Relaxed crystal structures

Cs2Cd(SeO3)2 (R-3m), relaxed in r2SCAN:
{"group": "R-3m", "cell": {"a": 5.837, "c": 20.978}, "sites": [["Cs", "6c", 0, 0, 0.1993], ["Cd", "3a", 0, 0, 0], ["Se", "6c", 0, 0, 0.3694], ["O", "18h", 0.1527, 0.8473, 0.5962]]}

CdTc2O8 (P-3m1), relaxed in r2SCAN:
{"group": "P-3m1", "cell": {"a": 6.006, "c": 6.291}, "sites": [["Cd", "1a", 0, 0, 0], ["Tc", "2d", "1/3", "2/3", 0.2944], ["O", "2d", "1/3", "2/3", 0.5629], ["O", "6i", 0.1774, 0.8226, 0.2044]]}

Na3CdTcO6 (C2), relaxed in r2SCAN:
{"group": "C2", "cell": {"a": 5.788, "b": 9.678, "c": 5.55, "beta": 111.94}, "sites": [["Tc", "2a", 0, 0, 0], ["Cd", "2a", 0, 0.3393, 0], ["Na", "2b", 0, 0.5206, 0.5], ["Na", "2b", 0, 0.1703, 0.5], ["Na", "2b", 0, 0.8189, 0.5], ["O", "4c", 0.8066, -0.0112, 0.2054], ["O", "4c", 0.1865, 0.1486, 0.2171], ["O", "4c", 0.2271, 0.8756, 0.2225]]}

CdTc2O6S2 (P-3m1), relaxed in r2SCAN:
{"group": "P-3m1", "cell": {"a": 6.138, "c": 6.931}, "sites": [["Cd", "1a", 0, 0, 0], ["Tc", "2d", "1/3", "2/3", 0.2557], ["S", "2d", "1/3", "2/3", 0.559], ["O", "6i", 0.18, 0.82, 0.1748]]}

CdTc2O7S (P3m1), relaxed in r2SCAN:
{"group": "P3m1", "cell": {"a": 6.072, "c": 6.73}, "sites": [["Cd", "1a", 0, 0, 0], ["Tc", "1b", "1/3", "2/3", 0.2687], ["S", "1b", "1/3", "2/3", 0.5816], ["Tc", "1c", "2/3", "1/3", 0.7291], ["O", "1c", "2/3", "1/3", 0.4789], ["O", "3d", 0.1786, 0.8214, 0.1856], ["O", "3d", 0.8209, 0.1791, 0.815]]}
